Relaxed structures from a DFT study of C on In's site at the inversion domain boundary of the type IDB* on (10-10) in InN (P63mc)

They can include metastable forms and reference structures, such as a clean host or a free molecule. Learned potentials proposed many of the starting structures, and made any amorphous part.

A guest at one site (CIn143N144, charge +1), relaxed in r2SCAN:
288
Lattice="10.6427 0 0 0 11.4441 0 0 0 36.9844" pbc="T T T"
N 3.631 9.225 0.919
N 10.559 9.225 0.919
In 7.095 0.01 0.977
N 7.095 3.525 1.015
In 7.095 5.697 0.958
In 0.075 5.838 1.013
In 3.472 5.838 1.013
N 7.095 9.279 0.982
In 3.569 11.411 0.955
In 10.621 11.411 0.955
N 0.547 3.543 1.284
N 3 3.543 1.284
N 1.774 0.017 1.988
N 5.312 0.729 1.978
N 8.878 0.729 1.978
In 5.241 2.871 2.026
In 8.948 2.871 2.026
C 1.774 3.473 1.989
N 5.316 6.354 1.985
N 8.874 6.354 1.985
N 1.774 6.645 1.991
In 5.334 8.55 1.985
In 8.856 8.55 1.985
In 1.774 8.901 1.988
N 1.774 3.543 3.404
N 5.333 3.568 4.027
N 8.857 3.568 4.027
In 5.337 5.729 4.05
In 8.853 5.729 4.05
In 1.774 5.849 3.956
N 5.315 9.265 4.029
N 8.875 9.265 4.029
In 5.306 11.437 4.023
In 8.884 11.437 4.023
N 1.774 9.224 4.135
In 1.774 11.408 4.06
In 0.04 2.874 4.883
In 3.507 2.874 4.883
N 0.009 0.73 5.029
N 3.538 0.73 5.029
N 7.095 0.67 5.03
In 7.095 2.831 5.041
N 0.005 6.369 5.041
N 3.542 6.369 5.041
N 7.095 6.43 5.061
In 3.556 8.554 5.071
In 7.095 8.599 5.058
In 10.634 8.554 5.071
N 0.042 3.548 6.955
N 3.505 3.548 6.955
In 0 0.016 7.091
In 3.547 0.016 7.091
In 7.095 0.003 7.105
N 7.095 3.567 7.063
In 0.012 5.714 7.109
In 3.535 5.714 7.109
In 7.095 5.732 7.121
N 3.558 9.293 7.1
N 7.095 9.284 7.102
N 10.632 9.293 7.1
In 1.774 2.871 8.045
In 5.294 2.891 8.029
In 8.896 2.891 8.029
N 1.774 0.673 8.082
N 5.319 0.693 8.072
N 8.871 0.693 8.072
N 1.774 6.412 8.093
N 5.309 6.395 8.092
N 8.88 6.395 8.092
In 1.774 8.627 8.096
In 5.32 8.612 8.107
In 8.87 8.612 8.107
In 5.319 0.689 10.242
In 8.871 0.689 10.242
N 1.774 2.886 10.204
N 5.309 2.899 10.193
N 8.881 2.899 10.193
N 1.774 8.607 10.25
In 1.774 0.675 10.25
In 1.774 6.402 10.264
In 5.318 6.389 10.266
In 8.872 6.389 10.266
N 5.323 8.595 10.257
N 8.867 8.595 10.257
N 3.551 0.004 11.244
N 7.095 0.009 11.236
N 10.639 0.004 11.244
In 0.004 3.554 11.227
In 3.543 3.554 11.227
In 7.095 3.552 11.206
In 3.549 9.28 11.248
In 7.095 9.283 11.248
In 10.641 9.28 11.248
N 0.004 5.718 11.257
N 3.543 5.718 11.257
N 7.095 5.715 11.252
In -0.001 0.699 13.306
In 3.548 0.699 13.306
In 7.095 0.7 13.301
N 0.001 2.867 13.28
N 3.547 2.867 13.28
N 7.095 2.869 13.265
In 0.001 6.421 13.314
In 3.547 6.421 13.314
In 7.095 6.42 13.309
N 0 8.59 13.299
N 3.547 8.59 13.299
N 7.095 8.59 13.298
N 1.774 0.004 14.32
N 5.323 0.005 14.319
N 8.867 0.005 14.319
In 1.774 3.552 14.319
In 5.324 3.552 14.312
In 8.866 3.552 14.312
N 1.774 5.724 14.327
N 5.322 5.724 14.324
N 8.868 5.724 14.324
In 1.774 9.276 14.329
In 5.322 9.275 14.328
In 8.868 9.275 14.328
In 1.774 0.692 16.377
In 5.322 0.692 16.376
In 8.868 0.692 16.376
N 1.774 2.863 16.367
N 5.322 2.864 16.363
N 8.868 2.864 16.363
In 1.774 6.413 16.382
In 5.321 6.412 16.38
In 8.868 6.412 16.38
N 1.774 8.585 16.376
N 5.321 8.584 16.375
N 8.869 8.584 16.375
N -0.001 0.001 17.4
N 3.548 0.001 17.4
N 7.095 0.001 17.4
In 3.548 3.55 17.399
In 7.095 3.55 17.399
In 10.641 3.55 17.399
N -0.001 5.722 17.404
N 3.548 5.722 17.404
N 7.095 5.722 17.403
In -0.001 9.273 17.405
In 3.548 9.273 17.405
In 7.095 9.273 17.405
N 7.095 2.861 19.45
In 0 0.689 19.454
In 3.547 0.689 19.454
In 7.095 0.689 19.454
N 0 2.861 19.45
N 3.547 2.861 19.45
In 0 6.41 19.457
In 3.547 6.41 19.457
In 7.095 6.41 19.456
N 0 8.582 19.454
N 3.547 8.582 19.454
N 7.095 8.582 19.453
N 1.774 0 20.482
N 5.321 0 20.481
N 8.869 0 20.481
In 1.774 3.55 20.481
In 5.321 3.55 20.48
In 8.869 3.55 20.48
N 1.774 5.721 20.484
N 5.321 5.721 20.484
N 8.869 5.721 20.484
In 1.774 9.272 20.48
In 5.321 9.272 20.48
In 8.869 9.272 20.48
In 1.774 0.688 22.534
In 5.321 0.688 22.533
In 8.869 0.688 22.533
N 1.774 2.861 22.536
N 5.321 2.861 22.535
N 8.869 2.861 22.535
In 1.774 6.409 22.537
In 5.321 6.409 22.536
In 8.869 6.409 22.536
N 1.774 8.582 22.533
N 5.321 8.582 22.532
N 8.869 8.582 22.532
In 7.095 9.276 23.55
N -0.001 0.002 23.562
N 3.548 0.002 23.562
N 7.095 0.001 23.561
In 3.548 3.555 23.556
In 7.095 3.555 23.555
In 10.642 3.555 23.556
N -0.001 5.723 23.565
N 3.548 5.723 23.565
N 7.095 5.723 23.564
In 0 9.276 23.55
In 3.548 9.276 23.55
In -0.001 0.69 25.616
In 3.548 0.69 25.616
In 7.095 0.69 25.615
N 3.55 2.857 25.616
N 7.095 2.856 25.613
N 10.64 2.857 25.616
In 3.549 6.408 25.621
In 7.095 6.408 25.62
In 10.641 6.408 25.621
N -0.001 8.575 25.606
N 3.548 8.575 25.606
N 7.095 8.575 25.605
N 1.774 0.018 26.614
N 5.322 0.018 26.617
N 8.868 0.018 26.617
In 1.774 3.527 26.615
In 5.325 3.526 26.622
In 8.865 3.526 26.622
N 1.774 5.735 26.62
N 5.322 5.734 26.623
N 8.868 5.734 26.623
In 1.774 9.254 26.601
In 5.322 9.255 26.602
In 8.868 9.255 26.602
In 1.774 0.038 28.771
In 5.324 0.039 28.774
In 8.865 0.039 28.774
N 1.774 3.55 28.789
N 5.331 3.551 28.798
N 8.859 3.551 28.798
In 1.774 5.758 28.776
In 5.325 5.758 28.779
In 8.865 5.758 28.779
N 1.774 9.274 28.768
N 5.323 9.274 28.769
N 8.867 9.274 28.769
N -0.001 0.71 29.783
N 3.548 0.71 29.783
N 7.095 0.713 29.794
In 3.552 2.875 29.775
In 7.095 2.878 29.811
In 10.638 2.875 29.775
N 3.548 6.431 29.784
N 7.095 6.428 29.8
N 10.641 6.431 29.784
In 3.548 8.598 29.751
In 7.095 8.597 29.757
In 10.642 8.598 29.751
In 3.55 0.002 31.824
In 7.095 0.01 31.837
In 10.64 0.002 31.824
In 3.549 5.725 31.824
In 7.095 5.72 31.843
In 10.641 5.725 31.824
N 3.552 9.279 31.816
N 7.095 9.283 31.818
N 10.638 9.279 31.816
N 7.095 3.548 31.91
N 3.551 3.556 31.85
N 10.638 3.556 31.85
In 1.774 2.853 32.844
N 1.774 6.426 32.839
In 1.774 8.599 32.824
In 5.325 8.586 32.83
In 8.865 8.586 32.83
N 1.774 0.686 32.856
N 5.317 0.703 32.86
N 8.873 0.703 32.86
In 5.298 2.868 32.911
In 8.892 2.868 32.911
N 5.317 6.408 32.867
N 8.872 6.408 32.867
In 5.31 0.005 34.896
In 8.879 0.005 34.896
N 1.774 3.566 34.895
In 1.774 5.726 34.867
In 5.321 5.712 34.908
In 8.869 5.712 34.908
N 1.774 9.268 34.888
N 5.322 9.278 34.878
N 8.868 9.278 34.878
In 1.774 11.44 34.901
N 5.263 3.538 35.026
N 8.927 3.538 35.026
N 0.006 0.727 35.927
N 3.541 0.727 35.927
N 7.095 0.675 35.915
In 7.095 2.835 35.946
N 0.009 6.369 35.925
N 3.538 6.369 35.925
N 7.095 6.421 35.918
In 3.557 8.558 35.886
In 7.095 8.599 35.908
In 10.633 8.558 35.886
In 0.107 2.874 36.024
In 3.44 2.874 36.024

A guest at one site (CIn143N144, charge +1), relaxed in r2SCAN:
288
Lattice="10.6427 0 0 0 11.4441 0 0 0 36.9844" pbc="T T T"
N 3.691 3.594 0.906
In 3.617 5.686 0.938
In 7.079 0.005 0.964
In 10.616 0.101 0.999
In 3.562 0.193 0.959
N 7.213 3.587 0.977
In 7.135 5.758 0.968
N 7.11 9.284 0.977
N 0.024 9.376 1.002
N 3.525 9.45 0.991
In 0.111 5.646 1.053
N 0.359 3.319 1.401
In 5.356 2.921 1.945
N 5.322 0.735 2.016
N 8.827 0.686 2.027
N 8.947 6.391 1.985
N 1.855 6.467 1.953
N 5.362 6.474 1.981
In 1.793 8.619 1.974
In 5.307 8.634 1.975
In 8.894 8.583 1.98
In 8.866 2.833 2.065
N 1.496 1.304 2.16
C 1.196 2.657 2.331
N 1.563 3.313 3.541
In 1.731 5.632 3.906
N 5.274 3.573 4.007
In 5.294 5.744 4.01
In 8.834 5.733 4.045
N 8.843 9.236 4.038
N 5.28 9.263 4.041
N 1.736 9.356 4.001
In 5.287 11.428 4.041
In 1.704 0.081 4.052
N 8.794 3.565 4.068
In 8.81 11.4 4.061
In 3.471 2.819 4.873
N 3.502 0.683 5.029
In 10.533 2.813 5.041
N 0.021 6.364 5.01
N 3.46 6.356 4.989
In 3.486 8.558 5.014
In 10.638 8.556 5.028
N 7.047 0.68 5.063
N 10.569 0.672 5.083
In 7.014 2.848 5.059
N 7.061 6.405 5.057
In 7.057 8.567 5.054
N 3.457 3.53 6.941
N 10.619 3.553 7.046
N 7.044 3.549 7.093
In 3.495 5.702 7.066
In 7.055 5.712 7.116
In 10.621 5.723 7.095
N 10.612 9.249 7.075
N 3.505 9.26 7.058
N 7.058 9.272 7.094
In 3.501 11.428 7.096
In 7.051 11.436 7.126
In 10.597 11.413 7.138
In 5.236 2.877 8.038
N 1.735 0.659 8.09
N 5.264 0.674 8.078
N 8.828 0.673 8.099
In 1.741 2.863 8.064
In 8.829 2.879 8.082
N 1.747 6.383 8.091
N 5.262 6.379 8.073
N 8.842 6.381 8.083
In 1.744 8.591 8.093
In 5.275 8.591 8.081
In 8.834 8.59 8.09
In 5.285 0.673 10.249
N 1.746 2.871 10.219
N 5.275 2.882 10.202
N 8.843 2.875 10.234
In 5.284 6.376 10.25
N 1.747 8.586 10.245
N 5.29 8.583 10.235
N 8.841 8.585 10.243
In 1.746 0.661 10.261
In 8.838 0.666 10.268
In 1.747 6.378 10.261
In 8.843 6.377 10.259
In 3.515 3.542 11.239
In 7.055 3.543 11.221
In 10.618 3.542 11.239
N 7.062 5.707 11.243
In 3.522 9.264 11.244
In 7.063 9.264 11.236
In 10.615 9.262 11.245
N 7.057 11.433 11.246
N 3.518 5.705 11.257
N 10.616 5.706 11.255
N 3.52 11.431 11.252
N 10.614 11.429 11.254
In 3.526 0.687 13.312
In 7.07 0.688 13.307
In 10.621 0.687 13.313
N 3.526 2.855 13.289
N 7.07 2.858 13.276
N 10.623 2.856 13.289
In 3.526 6.411 13.313
In 7.072 6.41 13.304
In 10.621 6.41 13.313
N 3.527 8.58 13.295
N 7.073 8.58 13.289
N 10.622 8.579 13.296
In 1.753 3.544 14.325
In 5.301 3.544 14.321
In 8.845 3.543 14.316
N 1.753 5.716 14.326
N 5.302 5.716 14.323
N 8.845 5.716 14.32
In 1.754 9.266 14.328
In 5.302 9.266 14.326
In 8.847 9.266 14.324
N 1.753 11.438 14.326
N 5.3 11.438 14.325
N 8.844 11.439 14.321
In 1.761 0.686 16.382
In 5.309 0.686 16.38
In 8.855 0.686 16.378
N 1.762 2.857 16.372
N 5.31 2.858 16.369
N 8.856 2.858 16.365
In 1.761 6.408 16.382
In 5.309 6.407 16.38
In 8.855 6.407 16.378
N 1.762 8.579 16.375
N 5.31 8.579 16.373
N 8.857 8.579 16.372
In 3.537 3.547 17.403
In 7.084 3.547 17.401
In 10.63 3.547 17.401
N 3.536 5.719 17.403
N 7.083 5.719 17.402
N 10.629 5.719 17.402
In 3.537 9.269 17.405
In 7.084 9.269 17.404
In 10.63 9.269 17.404
N 3.536 11.441 17.403
N 7.083 11.441 17.402
N 10.629 11.441 17.402
In 3.544 0.689 19.456
In 7.092 0.689 19.455
In 10.639 0.689 19.455
N 3.546 2.861 19.452
N 7.093 2.861 19.451
N 10.64 2.861 19.451
In 3.545 6.41 19.456
In 7.092 6.41 19.455
In 10.639 6.41 19.455
N 3.545 8.582 19.453
N 7.093 8.582 19.453
N 10.64 8.582 19.453
N 1.771 0.001 20.481
N 5.319 0.001 20.482
N 8.866 0.001 20.481
In 1.772 3.552 20.479
In 5.32 3.552 20.48
In 8.867 3.552 20.479
N 1.771 5.723 20.482
N 5.319 5.723 20.482
N 8.866 5.723 20.482
In 1.772 9.274 20.48
In 5.319 9.274 20.48
In 8.867 9.274 20.48
In 1.78 0.693 22.533
In 5.327 0.693 22.533
In 8.875 0.693 22.533
N 1.783 2.866 22.532
N 5.329 2.866 22.533
N 8.876 2.866 22.532
In 1.781 6.415 22.534
In 5.327 6.415 22.534
In 8.875 6.415 22.533
N 1.781 8.587 22.533
N 5.328 8.587 22.533
N 8.875 8.587 22.532
In 0.008 3.562 23.549
In 0.007 9.284 23.55
N 0.006 0.008 23.559
N 3.554 0.009 23.562
N 7.101 0.008 23.561
In 3.556 3.562 23.553
In 7.102 3.562 23.552
N 0.007 5.73 23.56
N 3.555 5.73 23.563
N 7.101 5.73 23.562
In 3.555 9.284 23.552
In 7.102 9.284 23.551
In 0.015 0.699 25.614
In 3.564 0.7 25.617
In 7.11 0.7 25.615
N 0.018 2.865 25.605
N 3.567 2.866 25.611
N 7.112 2.866 25.609
In 0.015 6.421 25.614
In 3.564 6.42 25.619
In 7.109 6.421 25.617
N 0.015 8.587 25.605
N 3.565 8.587 25.608
N 7.11 8.587 25.607
N 1.789 0.027 26.613
N 5.337 0.028 26.617
N 8.884 0.027 26.613
In 1.79 3.542 26.607
In 5.341 3.542 26.615
In 8.888 3.542 26.605
N 1.789 5.749 26.614
N 5.338 5.749 26.621
N 8.885 5.749 26.614
In 1.79 9.264 26.604
In 5.338 9.265 26.609
In 8.884 9.263 26.605
In 1.799 0.052 28.77
In 5.35 0.054 28.775
In 8.895 0.051 28.77
N 1.802 3.566 28.776
N 5.36 3.566 28.787
N 8.905 3.566 28.772
In 1.801 5.774 28.772
In 5.354 5.774 28.78
In 8.898 5.773 28.772
N 1.8 9.289 28.772
N 5.351 9.29 28.778
N 8.895 9.288 28.773
N 0.025 0.726 29.782
N 3.572 0.729 29.778
N 7.125 0.727 29.787
In 0.031 2.892 29.768
In 3.577 2.894 29.763
In 7.14 2.894 29.773
N 0.028 6.447 29.785
N 3.575 6.449 29.782
N 7.13 6.447 29.791
In 0.026 8.613 29.76
In 3.574 8.615 29.76
In 7.125 8.614 29.767
In 0.028 0.023 31.824
In 3.575 0.027 31.821
In 7.134 0.025 31.831
N 0.044 3.574 31.837
N 3.585 3.58 31.831
N 7.175 3.575 31.845
In 0.037 5.742 31.828
In 3.584 5.749 31.827
In 7.143 5.745 31.837
N 0.028 9.299 31.826
N 3.574 9.304 31.826
N 7.134 9.3 31.835
N 5.35 0.721 32.843
In 5.376 2.894 32.821
N 5.361 6.448 32.841
In 1.802 8.608 32.838
In 5.35 8.617 32.839
N 1.801 0.722 32.853
N 8.905 0.719 32.869
In 1.815 2.895 32.857
In 8.939 2.892 32.894
N 1.807 6.439 32.856
N 8.918 6.428 32.88
In 8.906 8.603 32.851
In 1.794 0.01 34.88
In 5.349 0.041 34.883
In 8.898 0.017 34.903
N 1.826 3.599 34.921
N 5.412 3.589 34.857
In 8.932 5.731 34.923
In 1.827 5.771 34.904
In 5.362 5.758 34.884
N 1.782 9.289 34.902
N 5.349 9.319 34.898
N 8.914 9.288 34.915
N 9.007 3.556 35.001
N 0.036 0.708 35.94
N 3.551 0.748 35.899
N 7.12 0.721 35.921
In 3.629 2.934 35.914
In 7.156 2.895 35.913
N 7.144 6.437 35.911
N 3.598 6.494 35.908
In 7.12 8.603 35.902
In 3.572 8.654 35.924
In 0.154 2.847 36.017
N 0.054 6.384 36.004
In 0.031 8.591 35.952

A guest at one site (CIn143N144, charge +1), relaxed in r2SCAN:
288
Lattice="10.6427 0 0 0 11.4441 0 0 0 36.9844" pbc="T T T"
In 0.046 0.151 1.004
In 3.497 0.151 1.004
N 7.093 3.54 1.026
In 0.085 5.631 1.025
In 3.458 5.631 1.025
In 7.093 5.72 0.98
N 7.093 9.261 0.988
N 0.02 9.405 0.993
N 3.523 9.405 0.993
In 7.093 11.438 0.976
N 0.475 3.377 1.25
N 3.068 3.377 1.25
N 5.32 0.709 1.991
N 8.866 0.709 1.991
N 1.772 1.273 1.988
C 1.772 2.86 1.997
In 5.239 2.857 2.018
In 8.947 2.857 2.018
N 5.273 6.381 1.958
N 8.913 6.381 1.958
N 1.772 6.505 1.985
In 1.772 8.641 1.983
In 5.287 8.583 1.966
In 8.899 8.583 1.966
N 1.772 3.376 3.469
In 1.772 5.639 3.928
In 1.772 0.141 3.97
N 5.324 3.584 4.018
N 8.862 3.584 4.018
In 5.317 5.749 4.03
In 8.869 5.749 4.03
N 5.311 9.254 4.019
N 8.876 9.254 4.019
N 1.772 9.4 3.994
In 5.323 11.423 4.029
In 8.863 11.423 4.03
In 0.031 2.852 4.889
In 3.513 2.852 4.889
N 3.55 0.705 5.017
N 7.093 0.686 5.032
N 10.636 0.705 5.017
In 7.093 2.855 5.024
N 0.048 6.392 4.997
N 3.495 6.392 4.997
N 7.093 6.421 5.039
In 0.033 8.587 5.011
In 3.51 8.587 5.011
In 7.093 8.583 5.04
N 0.037 3.556 6.95
N 3.507 3.556 6.95
In 0.005 0.004 7.078
In 3.539 0.004 7.078
In 7.093 0.008 7.101
N 7.093 3.562 7.057
In 0.014 5.727 7.072
In 3.53 5.727 7.071
In 7.093 5.726 7.102
N 0.004 9.28 7.056
N 3.54 9.28 7.056
N 7.093 9.288 7.079
In 1.772 2.882 8.037
In 5.291 2.892 8.021
In 8.896 2.891 8.021
N 1.772 0.679 8.068
N 5.309 0.689 8.06
N 8.878 0.689 8.06
N 1.772 6.403 8.08
N 5.305 6.397 8.066
N 8.882 6.397 8.066
In 1.772 8.613 8.082
In 5.312 8.61 8.072
In 8.874 8.61 8.072
In 1.772 0.677 10.238
In 5.316 0.686 10.231
In 8.872 0.686 10.231
N 1.772 2.888 10.196
N 5.309 2.896 10.185
N 8.879 2.896 10.185
In 1.772 6.394 10.25
In 5.315 6.391 10.242
In 8.873 6.391 10.242
N 1.772 8.602 10.234
N 5.318 8.599 10.226
N 8.87 8.599 10.226
N 3.548 0.003 11.235
N 7.094 0.006 11.224
N 10.64 0.003 11.235
In 0.002 3.554 11.219
In 3.543 3.554 11.219
In 7.094 3.554 11.196
N 0 5.719 11.244
N 3.545 5.719 11.244
N 7.094 5.719 11.231
In 3.548 9.279 11.233
In 7.094 9.28 11.223
In 10.64 9.279 11.233
In 3.547 0.698 13.297
In 7.094 0.699 13.289
In 10.641 0.698 13.297
N 0 2.867 13.273
N 3.546 2.867 13.273
N 7.094 2.869 13.256
In 3.547 6.421 13.302
In 7.094 6.42 13.293
In 10.641 6.421 13.302
N 3.547 8.59 13.285
N 7.094 8.591 13.277
N 10.641 8.59 13.285
N 1.773 0.004 14.314
N 5.323 0.005 14.311
N 8.866 0.005 14.311
In 1.773 3.552 14.312
In 5.323 3.552 14.305
In 8.865 3.552 14.305
N 1.773 5.725 14.317
N 5.323 5.725 14.314
N 8.865 5.725 14.314
In 1.773 9.275 14.319
In 5.322 9.275 14.316
In 8.866 9.275 14.316
In 1.773 0.691 16.372
In 5.321 0.692 16.37
In 8.867 0.692 16.37
N 1.773 2.864 16.362
N 5.321 2.864 16.357
N 8.867 2.864 16.357
In 1.773 6.413 16.375
In 5.321 6.412 16.372
In 8.867 6.412 16.372
N 1.773 8.585 16.367
N 5.321 8.585 16.365
N 8.867 8.585 16.365
N 3.548 0.002 17.397
N 7.094 0.002 17.397
N 10.641 0.002 17.397
In 3.548 3.55 17.396
In 7.094 3.55 17.396
In 10.641 3.55 17.396
N 3.548 5.723 17.399
N 7.094 5.723 17.399
N 10.641 5.723 17.399
In 3.547 9.273 17.399
In 7.094 9.273 17.399
In 10.641 9.273 17.399
N -0.001 2.862 19.448
N 3.547 2.862 19.448
N 7.094 2.862 19.448
In -0.001 0.689 19.452
In 3.547 0.689 19.452
In 7.094 0.689 19.452
In -0.001 6.41 19.454
In 3.547 6.41 19.454
In 7.094 6.41 19.454
N -0.001 8.583 19.45
N 3.547 8.583 19.45
N 7.094 8.583 19.45
N 1.773 0.001 20.482
N 5.321 0.001 20.482
N 8.868 0.001 20.482
In 1.773 3.55 20.481
In 5.321 3.55 20.48
In 8.868 3.55 20.48
N 1.773 5.723 20.484
N 5.321 5.722 20.484
N 8.868 5.723 20.484
In 1.773 9.272 20.48
In 5.321 9.272 20.48
In 8.868 9.272 20.48
In 1.773 0.688 22.536
In 5.32 0.688 22.535
In 8.868 0.688 22.535
N 1.773 2.862 22.537
N 5.321 2.862 22.536
N 8.868 2.862 22.535
In 1.773 6.409 22.538
In 5.32 6.41 22.537
In 8.868 6.41 22.537
N 1.773 8.583 22.535
N 5.32 8.583 22.534
N 8.868 8.583 22.534
N 3.547 0.003 23.566
N 7.094 0.002 23.565
N 10.641 0.003 23.566
In 3.548 3.555 23.56
In 7.094 3.555 23.558
In 10.641 3.555 23.56
N 3.547 5.725 23.57
N 7.094 5.725 23.569
N 10.641 5.725 23.569
In 3.547 9.277 23.555
In 7.094 9.277 23.555
In 10.641 9.277 23.555
In 3.548 0.69 25.623
In 7.094 0.69 25.621
In 10.64 0.69 25.623
N 3.55 2.858 25.621
N 7.094 2.857 25.617
N 10.638 2.858 25.621
In 3.548 6.409 25.627
In 7.094 6.409 25.626
In 10.64 6.409 25.627
N 3.548 8.577 25.613
N 7.094 8.576 25.612
N 10.64 8.577 25.613
N 1.773 0.018 26.622
N 5.322 0.018 26.626
N 8.866 0.018 26.626
In 1.773 3.529 26.621
In 5.324 3.529 26.628
In 8.864 3.529 26.628
N 1.773 5.737 26.627
N 5.322 5.737 26.633
N 8.866 5.737 26.633
In 1.773 9.254 26.611
In 5.322 9.254 26.614
In 8.866 9.254 26.614
In 1.772 0.039 28.78
In 5.325 0.04 28.784
In 8.862 0.04 28.784
N 1.772 3.551 28.795
N 5.33 3.552 28.804
N 8.857 3.552 28.804
In 1.772 5.76 28.785
In 5.325 5.76 28.792
In 8.863 5.76 28.792
N 1.772 9.274 28.78
N 5.324 9.274 28.784
N 8.863 9.274 28.784
N 3.547 0.711 29.791
N 7.094 0.713 29.809
N 10.64 0.711 29.791
In 3.55 2.877 29.783
In 7.094 2.88 29.821
In 10.637 2.877 29.783
N 3.547 6.432 29.797
N 7.094 6.429 29.819
N 10.64 6.432 29.797
In 3.547 8.6 29.767
In 7.094 8.599 29.782
In 10.64 8.6 29.767
In 3.55 0.006 31.833
In 10.636 0.006 31.833
In 3.548 5.725 31.839
In 10.639 5.725 31.839
N 3.549 9.282 31.835
N 10.638 9.282 31.835
In 7.093 0.01 31.854
N 3.551 3.557 31.856
N 7.093 3.551 31.916
N 10.635 3.557 31.856
In 7.093 5.723 31.866
N 7.093 9.281 31.852
In 1.772 8.592 32.841
N 1.772 0.695 32.857
N 5.314 0.701 32.879
N 8.873 0.701 32.879
In 1.772 2.866 32.858
In 5.298 2.871 32.92
In 8.889 2.871 32.92
N 1.772 6.423 32.86
N 5.312 6.411 32.888
N 8.875 6.411 32.888
In 5.315 8.586 32.859
In 8.872 8.586 32.859
In 5.309 0 34.915
In 8.877 0 34.915
N 1.772 3.585 34.906
In 5.303 5.724 34.934
In 8.884 5.724 34.934
In 1.772 5.752 34.9
N 1.772 9.255 34.909
N 5.306 9.271 34.92
N 8.88 9.271 34.92
In 1.772 11.424 34.887
N 5.26 3.545 35.026
N 8.927 3.545 35.026
N 0.017 0.706 35.922
N 3.526 0.706 35.923
N 7.093 0.686 35.925
N 7.093 6.411 35.926
In 7.093 8.581 35.914
In 0.1 2.855 36.018
In 3.444 2.855 36.018
In 7.093 2.853 35.954
N 0.011 6.395 35.987
N 3.532 6.395 35.987
In 0.005 8.593 35.956
In 3.539 8.593 35.956
